Relaxed point defects in TeAlGaO6 (P42nm)

Each is one defect in a periodic cell, named by the atoms that it adds and removes. Nearby atoms may have rearranged, and its site needn't be the most stable one. Unless it was free, the lattice is the bulk crystal's, which may come from another functional.

One O vacancy (Al10Ga10O59Te10, charge +2), loosely relaxed in r2SCAN:
89
Lattice="0 4.5058 8.8541 9.0116 -4.5058 0 4.5058 9.0116 0" pbc="T T T"
Te 0.008 0.007 0.021
Te 9.017 4.5 0.013
O 5.88 5.9 0.003
Ga 2.358 2.363 1.307
Ga 11.211 2.191 1.44
Ga 6.744 -2.249 1.464
O 9.871 -0.92 1.488
O 5.36 -0.828 1.485
O 8.165 0.835 1.469
O 3.612 0.885 1.501
Ga 6.769 2.251 1.463
O 5.343 3.639 1.486
O 9.865 3.623 1.494
O 3.628 5.323 1.483
O 8.16 5.36 1.5
O 12.698 5.38 1.54
Ga 6.793 6.777 1.492
O 5.393 8.206 1.544
Al 8.982 -0.02 2.946
O 7.638 -1.346 2.981
Al 4.526 0.008 2.957
O 10.34 1.285 2.985
O 5.853 1.356 2.992
O 3.051 3.054 2.97
O 7.647 3.14 2.99
Al 4.55 4.543 2.953
Al 9.007 4.49 2.968
O 10.378 5.844 2.991
O 5.859 5.903 3.003
O 3.084 7.55 2.975
O 7.692 7.671 2.989
Al 4.308 8.813 2.952
O 12.714 5.422 4.321
O 5.443 8.225 4.319
O 3.55 0.897 4.371
O 8.129 0.862 4.39
Te 6.758 2.245 4.427
Te 11.212 2.186 4.425
O 0.88 3.518 4.365
O 5.353 3.6 4.374
O 9.885 3.58 4.379
O 3.58 5.324 4.372
O 8.125 5.396 4.384
Te 6.795 6.788 4.421
Te 11.262 6.76 4.415
O 9.893 8.137 4.39
Te 2.376 2.372 4.603
Ga 8.962 -0.011 5.921
O 10.396 1.336 5.919
O 5.88 1.394 5.911
O 7.602 3.104 5.91
Ga 9.01 4.5 5.882
Ga 4.582 4.57 5.9
O 10.437 5.874 5.895
O 5.9 5.966 5.898
O 3.112 7.588 5.858
O 7.633 7.639 5.914
O 12.125 7.604 5.907
Ga 4.511 9.01 5.869
Ga 9.042 8.985 5.925
O 5.939 10.44 5.948
O 3.176 3.177 6.038
O 8.107 0.891 7.44
Al 6.746 2.252 7.399
O 0.9 3.609 7.437
O 5.423 3.635 7.423
O 9.901 3.583 7.393
O 3.624 5.425 7.412
O 8.111 5.395 7.405
Al 2.254 6.75 7.351
Al 6.776 6.776 7.4
Al 11.279 6.751 7.393
O 9.924 8.1 7.436
O 5.438 8.152 7.394
O 3.647 9.934 7.391
O 8.124 9.913 7.431
Al 6.777 11.275 7.48
O 3.171 7.685 8.715
O 7.645 3.12 8.815
O 3.149 3.164 8.845
Te 9.001 4.477 8.83
O 10.388 5.824 8.79
O 1.385 5.879 8.812
O 5.863 5.898 8.816
O 7.649 7.648 8.818
O 12.169 7.636 8.844
Te 4.539 9.037 8.833
O 10.381 10.372 8.826
Te 4.512 4.528 8.85

One O vacancy (Al10Ga10O59Te10, charge +1, atomic moments summing to 0.8 μB), loosely relaxed in r2SCAN:
89
Lattice="0 4.5058 8.8541 9.0116 -4.5058 0 4.5058 9.0116 0" pbc="T T T"
Te 0.021 0.022 0.018
Te 9.018 4.497 0.006
Ga 11.225 2.209 1.444
Ga 2.389 2.387 1.351
Ga 6.746 -2.251 1.468
O 9.874 -0.905 1.497
O 5.355 -0.843 1.489
O 8.163 0.838 1.478
O 3.614 0.871 1.504
Ga 6.768 2.252 1.464
O 9.867 3.629 1.489
O 5.362 3.651 1.477
O 3.64 5.347 1.475
O 8.161 5.358 1.495
O 12.705 5.384 1.541
Ga 6.788 6.77 1.484
O 5.394 8.207 1.542
O 3.125 3.124 2.949
O 7.642 -1.348 2.982
Al 4.526 0.002 2.974
Al 8.989 -0.007 2.971
O 10.339 1.321 2.981
O 5.866 1.354 2.984
O 7.651 3.145 2.988
Al 4.515 4.514 2.956
Al 9.008 4.49 2.967
O 10.385 5.837 2.993
O 5.849 5.885 2.993
O 3.087 7.576 2.978
O 7.685 7.651 2.992
Al 4.329 8.827 2.957
O 12.718 5.424 4.326
O 5.437 8.208 4.326
O 3.646 0.869 4.389
O 8.117 0.887 4.395
Te 11.218 2.201 4.432
Te 6.754 2.252 4.429
O 0.864 3.631 4.39
O 5.382 3.618 4.375
O 9.888 3.592 4.384
O 3.594 5.366 4.375
O 8.126 5.389 4.384
Te 6.777 6.766 4.423
Te 11.272 6.756 4.422
O 9.911 8.113 4.391
Te 2.249 2.243 4.484
Ga 8.985 -0.008 5.911
O 5.899 1.394 5.919
O 10.394 1.374 5.932
O 3.11 3.107 5.92
O 7.606 3.114 5.916
Ga 4.511 4.507 5.885
Ga 9.01 4.501 5.888
O 5.881 5.933 5.897
O 10.441 5.869 5.901
O 3.115 7.608 5.87
O 7.623 7.616 5.914
O 12.13 7.603 5.916
Ga 4.52 9.015 5.884
Ga 9.029 8.997 5.905
O 5.896 10.402 6.01
O 8.12 0.903 7.438
Al 6.751 2.253 7.397
O 0.912 3.629 7.441
O 5.398 3.615 7.416
O 9.907 3.593 7.408
O 3.606 5.404 7.409
O 8.111 5.394 7.412
Al 2.26 6.761 7.366
Al 6.763 6.76 7.394
Al 11.28 6.755 7.395
O 5.425 8.128 7.408
O 9.922 8.101 7.425
O 3.627 9.923 7.408
O 8.131 9.91 7.428
Al 6.777 11.276 7.423
O 3.182 7.681 8.728
O 7.641 3.129 8.819
O 3.145 3.153 8.829
Te 9.005 4.483 8.842
O 10.382 5.841 8.799
O 1.393 5.897 8.836
O 5.861 5.88 8.816
O 7.65 7.641 8.814
O 12.172 7.652 8.84
Te 4.546 9.046 8.835
O 5.886 10.41 8.842
O 10.388 10.367 8.825
Te 4.504 4.515 8.853

One Ga vacancy (Al10Ga9O60Te10, charge -3), loosely relaxed in r2SCAN:
89
Lattice="0 4.5058 8.8541 9.0116 -4.5058 0 4.5058 9.0116 0" pbc="T T T"
Te 9 0.021 0
Te 4.503 9.019 0.026
Ga 6.768 -2.255 1.48
O 5.365 -0.867 1.477
O 9.861 -0.84 1.487
O 3.655 0.848 1.485
O 8.141 0.871 1.494
Ga 11.297 2.23 1.487
Ga 2.261 2.265 1.471
Ga 6.723 2.283 1.451
O 5.337 3.639 1.459
O 9.881 3.652 1.499
O 3.65 5.344 1.466
O 8.155 5.348 1.469
O 12.669 5.381 1.507
Ga 6.742 6.743 1.454
O 5.363 8.157 1.499
Al 4.498 4.499 2.919
O 7.629 -1.302 2.97
Al 4.511 -0.029 2.967
Al 9.01 0.014 2.972
O 5.862 1.349 2.981
O 1.365 1.357 2.978
O 10.366 1.37 3.01
O 3.143 3.135 3.003
O 7.651 3.151 2.98
Al 9.008 4.524 2.969
O 5.889 5.808 2.956
O 10.324 5.893 2.971
O 7.702 7.615 2.955
O 3.145 7.661 2.99
Al 4.51 9.013 3.079
O 12.593 5.441 4.325
O 5.44 8.081 4.321
O 3.643 0.873 4.372
O 8.115 0.9 4.385
Te 6.753 2.254 4.42
O 0.873 3.627 4.371
O 5.395 3.607 4.367
O 9.871 3.627 4.378
O 3.627 5.386 4.355
O 8.101 5.391 4.379
Te 11.302 6.729 4.429
Te 6.721 6.784 4.411
O 9.922 8.122 4.383
Te 2.231 2.226 4.457
Te 2.275 6.785 4.463
Ga 9.009 -0.022 5.897
O 5.902 1.393 5.914
O 10.366 1.359 5.916
O 3.148 3.147 5.91
O 7.61 3.113 5.913
Ga 4.505 4.531 5.869
Ga 9.013 4.534 5.881
O 5.92 5.866 5.91
O 10.376 5.932 5.921
O 3.064 7.577 5.923
O 7.644 7.583 5.91
O 12.101 7.652 5.923
Ga 9.006 8.981 5.88
O 5.945 10.445 5.917
O 8.11 0.907 7.431
Al 6.761 2.252 7.394
O 0.889 3.616 7.438
O 5.407 3.599 7.411
O 9.882 3.618 7.422
O 3.612 5.396 7.422
O 8.095 5.403 7.415
Al 11.297 6.735 7.4
Al 2.259 6.776 7.373
Al 6.725 6.784 7.383
O 9.931 8.116 7.416
O 8.14 9.9 7.417
Al 6.744 11.244 7.367
O 5.453 8.051 7.498
O 3.549 9.967 7.499
Te 4.498 9.01 8.729
O 3.146 3.133 8.803
O 7.64 3.147 8.817
Te 4.506 4.496 8.846
O 5.899 5.819 8.821
O 1.361 5.877 8.816
O 10.33 5.91 8.835
O 3.111 7.628 8.81
O 7.692 7.613 8.818
O 12.121 7.695 8.841
O 5.892 10.384 8.803
O 10.384 10.379 8.817
Te 9.028 8.995 8.852

One Ga vacancy (Al10Ga9O60Te10, charge -2, atomic moments summing to 0.9 μB), loosely relaxed in r2SCAN:
89
Lattice="0 4.5058 8.8541 9.0116 -4.5058 0 4.5058 9.0116 0" pbc="T T T"
Te 9.001 0.016 -0.001
Te 4.506 9.018 0.024
Ga 6.768 -2.254 1.476
O 5.366 -0.863 1.477
O 9.867 -0.841 1.487
O 3.651 0.85 1.483
O 8.143 0.868 1.491
Ga 11.291 2.234 1.483
Ga 2.257 2.26 1.469
Ga 6.729 2.277 1.455
O 5.344 3.642 1.463
O 9.879 3.653 1.495
O 3.648 5.347 1.469
O 8.151 5.35 1.471
O 12.665 5.375 1.504
Ga 6.747 6.75 1.455
O 5.365 8.154 1.497
Al 4.499 4.498 2.926
O 7.636 -1.312 2.973
Al 4.511 -0.023 2.966
Al 9.01 0.013 2.972
O 1.359 1.357 2.983
O 5.859 1.352 2.982
O 10.367 1.37 3.007
O 3.143 3.135 2.999
O 7.654 3.148 2.981
Al 9.006 4.519 2.968
O 5.882 5.818 2.96
O 10.328 5.887 2.973
O 7.698 7.622 2.961
O 3.15 7.661 2.993
Al 4.509 9.013 3.07
O 12.588 5.429 4.334
O 5.432 8.082 4.33
O 3.636 0.874 4.375
O 8.115 0.895 4.385
Te 6.754 2.254 4.421
O 0.879 3.628 4.374
O 5.396 3.612 4.37
O 9.878 3.626 4.381
O 3.623 5.385 4.361
O 8.104 5.391 4.38
Te 11.294 6.735 4.426
Te 6.73 6.78 4.413
O 9.919 8.122 4.383
Te 2.236 2.231 4.452
Te 2.27 6.78 4.457
Ga 9.007 -0.018 5.897
O 5.901 1.394 5.913
O 10.37 1.366 5.915
O 3.145 3.141 5.909
O 7.613 3.111 5.913
Ga 4.509 4.524 5.874
Ga 9.011 4.528 5.884
O 5.918 5.873 5.911
O 10.379 5.929 5.92
O 3.077 7.584 5.925
O 7.641 7.588 5.912
O 12.105 7.643 5.923
Ga 9.008 8.989 5.881
O 5.931 10.438 5.916
O 8.109 0.901 7.431
Al 6.761 2.252 7.393
O 0.893 3.616 7.433
O 5.409 3.602 7.412
O 9.89 3.616 7.42
O 3.607 5.396 7.418
O 8.099 5.401 7.415
Al 11.284 6.743 7.398
Al 2.253 6.769 7.375
Al 6.735 6.773 7.384
O 9.925 8.118 7.415
O 8.133 9.903 7.415
Al 6.749 11.252 7.367
O 5.456 8.064 7.488
O 3.557 9.964 7.489
O 3.145 3.132 8.804
O 7.644 3.143 8.816
Te 4.504 4.497 8.845
O 5.889 5.832 8.818
O 1.361 5.878 8.817
O 10.338 5.903 8.83
O 3.122 7.632 8.801
O 7.681 7.621 8.816
O 12.13 7.681 8.833
Te 4.5 9.009 8.756
O 5.884 10.382 8.796
O 10.381 10.38 8.816
Te 9.024 9 8.851

One Al vacancy (Al9Ga10O60Te10, charge -3), loosely relaxed in r2SCAN:
89
Lattice="0 4.5058 8.8541 9.0116 -4.5058 0 4.5058 9.0116 0" pbc="T T T"
Te 9.013 0.004 0.007
Te 8.996 4.524 0
Te 4.508 9.014 0.083
O 12.603 5.421 1.379
O 5.427 8.095 1.376
Ga 6.791 -2.282 1.476
O 5.384 -0.863 1.483
O 9.858 -0.855 1.486
O 3.674 0.844 1.479
O 8.143 0.86 1.491
Ga 2.234 2.223 1.485
Ga 6.757 2.254 1.464
Ga 11.294 2.282 1.494
O 5.373 3.642 1.469
O 9.843 3.659 1.485
O 3.663 5.356 1.463
O 8.13 5.366 1.485
Ga 6.725 6.78 1.459
O 7.633 -1.322 2.995
Al 4.503 -0.026 2.973
Al 9.003 -0.019 2.986
O 10.323 1.317 2.996
O 1.415 1.405 2.986
O 5.867 1.352 2.987
O 7.655 3.149 2.987
O 3.197 3.188 2.987
Al 4.516 4.524 2.955
Al 9.016 4.528 2.976
O 5.885 5.826 2.983
O 10.331 5.891 2.995
O 3.092 7.606 2.995
O 7.691 7.625 2.985
O 3.654 0.884 4.392
O 8.115 0.893 4.4
Te 2.245 2.243 4.394
Te 6.762 2.251 4.43
Te 11.269 2.263 4.404
O 0.877 3.634 4.412
O 5.407 3.609 4.383
O 9.864 3.624 4.4
O 3.631 5.378 4.396
O 8.106 5.387 4.39
Te 11.286 6.74 4.445
Te 6.737 6.774 4.43
O 9.915 8.129 4.39
O 12.569 5.447 4.469
O 5.45 8.065 4.464
Ga 4.504 9.008 5.773
Ga 9.012 -0.003 5.932
O 5.904 1.395 5.921
O 10.407 1.401 5.907
O 3.118 3.105 5.898
O 7.616 3.113 5.92
Ga 4.508 4.503 5.884
Ga 9.009 4.528 5.893
O 5.94 5.842 5.94
O 3.099 7.606 5.923
O 7.668 7.572 5.941
Ga 9.013 8.992 5.889
O 5.911 10.411 5.91
O 10.349 5.947 5.955
O 12.077 7.672 5.951
O 8.127 0.906 7.423
Al 6.782 2.235 7.401
O 0.897 3.617 7.417
O 5.416 3.604 7.404
O 9.908 3.618 7.419
O 3.619 5.394 7.416
O 8.117 5.409 7.432
Al 2.251 6.754 7.39
Al 6.757 6.755 7.384
Al 11.268 6.768 7.407
O 5.395 8.093 7.395
O 9.902 8.127 7.437
O 3.603 9.9 7.4
O 8.104 9.901 7.399
Al 6.737 11.277 7.371
O 3.185 3.106 8.783
O 7.623 3.183 8.798
Te 4.518 4.485 8.848
O 1.39 5.888 8.799
O 5.876 5.865 8.809
O 10.373 5.875 8.833
O 3.142 7.639 8.816
O 7.638 7.647 8.81
O 12.134 7.632 8.807
Te 4.508 9.005 8.821
O 5.898 10.333 8.776
O 10.332 10.408 8.797

One Al vacancy (Al9Ga10O60Te10, charge -2, atomic moments summing to 0.9 μB), loosely relaxed in r2SCAN:
89
Lattice="0 4.5058 8.8541 9.0116 -4.5058 0 4.5058 9.0116 0" pbc="T T T"
Te 9.014 0.003 0.006
Te 9 4.518 0
Te 4.509 9.012 0.062
O 12.601 5.406 1.39
O 5.419 8.099 1.387
Ga 6.783 -2.27 1.474
O 5.38 -0.86 1.483
O 9.862 -0.855 1.489
O 3.666 0.848 1.482
O 8.142 0.857 1.489
Ga 2.243 2.236 1.481
Ga 6.756 2.254 1.465
Ga 11.285 2.269 1.492
O 5.372 3.646 1.47
O 9.851 3.655 1.487
O 3.658 5.356 1.469
O 8.137 5.363 1.486
Ga 6.741 6.774 1.461
O 7.636 -1.329 2.994
Al 4.505 -0.02 2.969
Al 9 -0.014 2.981
O 10.326 1.323 2.996
O 1.4 1.396 2.987
O 5.863 1.354 2.988
O 7.657 3.147 2.988
O 3.191 3.18 2.988
Al 4.516 4.519 2.956
Al 9.015 4.522 2.974
O 5.881 5.834 2.984
O 10.336 5.885 2.994
O 3.107 7.613 2.999
O 7.689 7.63 2.986
O 3.642 0.884 4.387
O 8.114 0.889 4.398
Te 6.762 2.25 4.43
Te 2.252 2.251 4.404
Te 11.262 2.254 4.411
O 0.88 3.629 4.403
O 5.407 3.614 4.383
O 9.873 3.623 4.395
O 3.626 5.379 4.392
O 8.111 5.386 4.389
Te 11.276 6.748 4.442
Te 6.747 6.768 4.429
O 9.91 8.13 4.39
O 12.574 5.443 4.456
O 5.45 8.075 4.451
Ga 4.502 9.007 5.784
Ga 9.009 -0.002 5.925
O 5.9 1.397 5.919
O 10.405 1.399 5.911
O 3.118 3.107 5.903
O 7.619 3.11 5.918
Ga 4.511 4.504 5.886
Ga 9.01 4.522 5.895
O 5.934 5.854 5.936
O 10.355 5.94 5.948
O 3.102 7.604 5.919
O 7.661 7.581 5.937
O 12.085 7.661 5.945
Ga 9.014 8.997 5.89
O 5.907 10.411 5.908
O 8.122 0.902 7.422
Al 6.778 2.239 7.399
O 0.898 3.616 7.415
O 5.415 3.607 7.407
O 9.91 3.616 7.42
O 3.614 5.394 7.416
O 8.115 5.407 7.43
Al 2.252 6.756 7.392
Al 6.757 6.756 7.387
Al 11.266 6.762 7.406
O 5.398 8.101 7.397
O 9.908 8.125 7.434
O 3.603 9.904 7.401
O 8.106 9.902 7.403
Al 6.741 11.276 7.377
O 3.179 3.113 8.788
O 7.63 3.174 8.8
Te 4.516 4.49 8.849
O 1.382 5.886 8.808
O 5.872 5.869 8.81
O 10.373 5.875 8.83
O 3.144 7.64 8.814
O 7.641 7.646 8.811
O 12.14 7.634 8.814
Te 4.506 9.007 8.824
O 5.892 10.343 8.785
O 10.341 10.403 8.802

One Te vacancy (Al10Ga10O60Te9, charge -6), loosely relaxed in r2SCAN:
89
Lattice="0 4.5058 8.8541 9.0116 -4.5058 0 4.5058 9.0116 0" pbc="T T T"
Te 4.508 -0.023 0.003
Te 9.003 -0.023 0.022
Te 9.01 4.53 0.01
Ga 2.124 2.13 1.394
Ga 11.392 2.38 1.407
Ga 6.654 6.858 1.432
Ga 6.854 -2.335 1.469
O 5.407 -0.872 1.488
O 9.828 -0.852 1.539
O 3.692 0.833 1.501
O 8.134 0.866 1.515
Ga 6.766 2.252 1.465
O 5.387 3.638 1.48
O 9.825 3.674 1.517
O 3.687 5.355 1.512
O 8.112 5.383 1.487
O 12.559 5.427 1.672
O 5.425 8.069 1.669
Al 4.499 9.014 2.751
O 3.161 3.124 2.933
Al 4.506 4.473 2.95
Al 4.533 -0.028 2.966
Al 9.014 0.016 3.037
O 1.366 1.343 3
O 5.864 1.356 2.978
O 10.37 1.367 2.971
O 7.644 3.178 2.98
Al 8.988 4.544 2.975
O 5.903 5.769 3.03
O 3.13 7.647 3.036
O 7.744 7.604 3.027
O 7.614 -1.268 3.059
O 10.279 5.919 3.062
O 3.618 0.869 4.334
O 5.393 3.599 4.346
O 8.138 0.94 4.399
Te 6.781 2.238 4.426
Te 11.242 2.231 4.431
Te 2.246 2.276 4.39
O 0.913 3.622 4.39
O 9.875 3.625 4.388
O 3.621 5.366 4.374
O 8.11 5.397 4.405
O 12.625 5.393 4.414
Te 6.742 6.766 4.402
Te 11.284 6.76 4.45
O 5.38 8.088 4.396
O 9.911 8.151 4.415
O 3.228 3.032 5.849
O 5.99 10.301 5.842
O 10.426 1.399 5.914
O 5.795 1.469 5.865
O 7.532 3.23 5.865
Ga 4.529 4.478 5.871
Ga 9.004 4.524 5.902
O 5.91 5.887 5.909
O 10.382 5.915 5.938
O 3.115 7.606 5.913
O 7.613 7.604 5.907
O 12.09 7.615 5.931
Ga 4.518 9.002 5.86
Ga 8.984 9.036 5.873
Ga 9.011 -0.011 6.351
O 7.977 1.049 7.269
O 1.049 3.46 7.276
Al 6.786 2.229 7.383
O 5.431 3.615 7.407
O 9.884 3.631 7.383
O 3.677 5.395 7.387
O 8.087 5.413 7.42
Al 2.227 6.73 7.426
Al 6.759 6.755 7.389
Al 11.286 6.791 7.438
O 5.431 8.099 7.396
O 9.839 8.122 7.398
O 3.629 9.888 7.365
O 8.091 9.899 7.404
Al 6.738 11.279 7.353
O 3.226 3.082 8.796
O 7.589 3.214 8.815
O 10.326 5.82 8.825
O 1.467 5.95 8.757
O 5.877 5.868 8.811
O 7.642 7.65 8.813
O 12.05 7.565 8.768
O 3.192 7.697 8.805
Te 4.514 9.034 8.835
O 5.93 10.3 8.794
O 10.295 10.434 8.808

One Te vacancy (Al10Ga10O60Te9, charge -5, atomic moments summing to 0.8 μB), loosely relaxed in r2SCAN:
89
Lattice="0 4.5058 8.8541 9.0116 -4.5058 0 4.5058 9.0116 0" pbc="T T T"
Te 9.003 -0.023 0.018
Te 9.007 4.537 0.006
Ga 2.13 2.129 1.384
Ga 11.374 2.364 1.409
Ga 6.657 6.842 1.432
Ga 6.842 -2.334 1.465
O 5.402 -0.868 1.488
O 9.841 -0.854 1.527
O 3.691 0.836 1.494
O 8.139 0.868 1.511
Ga 6.764 2.252 1.463
O 5.382 3.635 1.484
O 9.829 3.672 1.508
O 3.68 5.358 1.505
O 8.112 5.378 1.49
O 12.58 5.424 1.656
O 5.42 8.087 1.652
Al 4.496 9.011 2.792
O 3.151 3.127 2.938
Al 4.502 4.476 2.949
O 7.624 -1.287 3.044
Al 4.529 -0.024 2.964
Al 9.016 0.013 3.024
O 1.358 1.346 3
O 5.872 1.35 2.983
O 10.368 1.368 2.969
O 7.65 3.167 2.984
Al 8.992 4.538 2.974
O 5.897 5.782 3.025
O 3.131 7.648 3.03
O 7.72 7.614 3.015
O 10.292 5.913 3.053
O 3.621 0.87 4.345
O 8.141 0.928 4.408
Te 6.777 2.242 4.43
Te 11.249 2.237 4.425
Te 2.246 2.268 4.392
O 0.908 3.629 4.4
O 5.389 3.598 4.351
O 9.877 3.625 4.391
O 3.62 5.364 4.377
O 8.116 5.397 4.405
O 12.623 5.393 4.405
Te 6.744 6.762 4.406
Te 11.28 6.764 4.448
O 5.381 8.096 4.388
O 9.905 8.147 4.412
O 10.427 1.404 5.909
O 5.823 1.451 5.879
O 3.206 3.046 5.858
O 7.55 3.208 5.877
Ga 4.529 4.479 5.877
Ga 9.007 4.524 5.905
O 5.908 5.89 5.908
O 10.389 5.915 5.937
O 3.115 7.606 5.913
O 7.613 7.609 5.907
O 12.1 7.62 5.925
Ga 4.514 9.004 5.863
Ga 8.988 9.033 5.882
O 5.968 10.325 5.856
Ga 9.02 0 6.267
O 7.99 1.01 7.306
O 1.007 3.472 7.308
Al 6.789 2.232 7.39
O 5.433 3.613 7.404
O 9.896 3.634 7.391
O 3.672 5.399 7.389
O 8.095 5.417 7.421
Al 2.233 6.734 7.422
Al 6.758 6.756 7.389
Al 11.292 6.795 7.437
O 5.421 8.099 7.395
O 9.852 8.118 7.409
O 3.621 9.891 7.377
O 8.088 9.901 7.401
Al 6.737 11.283 7.359
O 1.446 5.931 8.746
O 3.214 3.085 8.795
O 7.596 3.208 8.816
O 10.334 5.831 8.826
O 5.876 5.867 8.811
O 12.079 7.591 8.779
O 3.186 7.69 8.807
O 7.641 7.652 8.812
Te 4.517 9.031 8.842
O 5.925 10.302 8.794
O 10.3 10.433 8.81
Te 4.508 4.477 8.85

One interstitial O atom (Al10Ga10O61Te10, charge -2), loosely relaxed in r2SCAN:
91
Lattice="0 4.5058 8.8541 9.0116 -4.5058 0 4.5058 9.0116 0" pbc="T T T"
Te 4.503 -0.024 0.019
Te 9.057 0 0.014
Te 4.511 4.503 0.029
Te 8.997 4.526 0.026
Te 0.173 -0.004 0.085
O 1.982 0.014 0.812
Ga 2.2 2.034 1.387
Ga 6.667 6.992 1.436
Ga 6.799 -2.266 1.462
O 5.397 -0.878 1.515
O 9.901 -0.842 1.52
O 8.161 0.848 1.5
O 3.922 1.014 1.549
Ga 6.754 2.229 1.467
Ga 11.352 2.316 1.459
O 5.378 3.642 1.509
O 9.876 3.661 1.502
O 3.631 5.33 1.516
O 8.136 5.367 1.51
O 12.711 5.382 1.53
O 4.876 7.746 1.663
O 7.673 -1.35 3.009
Al 4.559 0.009 2.985
Al 9.04 0.003 2.979
O 1.342 1.311 3.029
O 5.928 1.336 3.033
O 10.363 1.358 2.994
O 3.141 3.12 2.981
O 7.664 3.152 3.002
Al 4.5 4.487 2.984
Al 9.006 4.512 2.969
O 5.891 5.817 3.023
O 10.391 5.854 3.003
O 7.644 7.692 3.004
Al 4.446 8.957 3.005
O 12.032 3.207 3.081
O 3.649 0.883 4.398
O 8.159 0.892 4.413
Te 2.266 2.244 4.413
O 0.902 3.621 4.409
O 5.399 3.602 4.404
O 9.849 3.618 4.423
O 3.603 5.386 4.403
O 8.137 5.411 4.391
O 12.635 5.397 4.423
Te 6.746 6.75 4.422
Te 11.28 6.76 4.436
O 5.365 8.099 4.417
O 9.912 8.121 4.395
Te 11.214 2.241 4.454
Te 6.791 2.257 4.451
Ga 9.008 -0.013 5.949
O 5.927 1.387 5.93
O 10.387 1.406 5.942
O 3.138 3.086 5.908
O 7.637 3.114 5.942
Ga 4.51 4.5 5.918
Ga 8.998 4.561 5.904
O 5.902 5.895 5.926
O 10.404 5.943 5.918
O 3.111 7.608 5.92
O 7.617 7.601 5.907
O 12.134 7.613 5.919
Ga 4.511 9.007 5.921
Ga 9.025 8.993 5.905
O 5.917 10.391 5.909
O 8.105 0.82 7.446
Al 6.807 2.216 7.418
O 0.958 3.587 7.401
O 5.458 3.643 7.411
O 9.99 3.779 7.359
O 3.565 5.382 7.445
O 8.123 5.424 7.439
Al 2.233 6.832 7.391
Al 6.77 6.75 7.407
Al 11.275 6.791 7.422
O 5.417 8.117 7.431
O 9.896 8.116 7.433
O 8.092 9.84 7.388
O 3.61 9.902 7.432
Al 6.791 11.23 7.382
O 1.048 6.281 8.645
O 3.396 2.898 8.745
O 7.665 3.158 8.811
O 5.895 5.857 8.796
O 10.387 5.904 8.85
O 3.161 7.633 8.82
O 7.648 7.644 8.833
O 12.148 7.683 8.777
O 5.885 10.376 8.816
O 10.385 10.379 8.82

One interstitial O atom (Al10Ga10O61Te10, charge -1, atomic moments summing to 0.9 μB), loosely relaxed in r2SCAN:
91
Lattice="0 4.5058 8.8541 9.0116 -4.5058 0 4.5058 9.0116 0" pbc="T T T"
Te 0.093 0.008 0.038
Te 4.551 -0.024 0.004
Te 9.044 0.009 0.007
Te 4.515 4.506 0.021
Te 9.012 4.52 0.014
O 1.75 -0.079 1.003
Ga 2.2 2.15 1.427
Ga 6.799 -2.266 1.468
O 5.408 -0.86 1.509
O 9.893 -0.836 1.509
O 3.794 0.942 1.492
O 8.159 0.855 1.494
Ga 6.766 2.249 1.472
Ga 11.308 2.287 1.468
O 5.379 3.649 1.502
O 9.875 3.659 1.496
O 3.647 5.351 1.511
O 8.15 5.363 1.504
O 12.714 5.356 1.521
Ga 6.724 6.816 1.464
O 4.931 7.685 1.715
O 7.681 -1.359 3.001
Al 4.532 0.009 2.971
Al 9.03 0.006 2.977
O 1.334 1.348 3.035
O 5.894 1.352 3.009
O 10.362 1.359 2.992
O 3.147 3.13 2.981
O 7.662 3.157 3.002
Al 4.504 4.486 2.982
Al 9.017 4.51 2.975
O 5.92 5.78 3.041
O 10.393 5.856 2.996
O 7.645 7.673 2.994
Al 4.475 8.969 3.014
O 12.053 3.2 3.055
O 3.636 0.886 4.389
O 8.141 0.89 4.399
Te 11.228 2.247 4.444
Te 2.265 2.257 4.424
Te 6.777 2.256 4.441
O 0.907 3.636 4.406
O 5.385 3.595 4.406
O 9.867 3.62 4.415
O 3.611 5.396 4.393
O 8.153 5.416 4.397
O 12.635 5.395 4.42
Te 6.761 6.751 4.433
Te 11.278 6.763 4.434
O 5.383 8.104 4.418
O 9.911 8.127 4.384
Ga 9.014 -0.002 5.922
O 5.923 1.386 5.924
O 10.399 1.409 5.935
O 3.134 3.103 5.915
O 7.634 3.112 5.928
Ga 4.509 4.513 5.905
Ga 9.005 4.546 5.902
O 5.908 5.898 5.93
O 10.41 5.936 5.919
O 3.121 7.613 5.915
O 7.623 7.612 5.914
O 12.138 7.619 5.917
Ga 4.519 9.019 5.916
Ga 9.026 9.003 5.894
O 5.92 10.407 5.92
O 8.106 0.847 7.43
Al 6.798 2.23 7.404
O 0.949 3.609 7.413
O 5.461 3.631 7.402
O 9.969 3.742 7.373
O 8.119 5.422 7.434
Al 2.261 6.828 7.383
Al 6.772 6.763 7.405
Al 11.277 6.783 7.409
O 5.415 8.118 7.428
O 9.91 8.12 7.426
O 3.619 9.916 7.431
O 8.116 9.872 7.397
Al 6.795 11.252 7.392
O 3.582 5.378 7.453
O 1.165 6.191 8.666
O 3.332 2.985 8.775
O 7.677 3.14 8.812
O 5.899 5.869 8.806
O 10.389 5.902 8.837
O 3.162 7.655 8.819
O 7.653 7.652 8.826
O 12.152 7.679 8.794
O 5.895 10.372 8.808
O 10.392 10.384 8.822
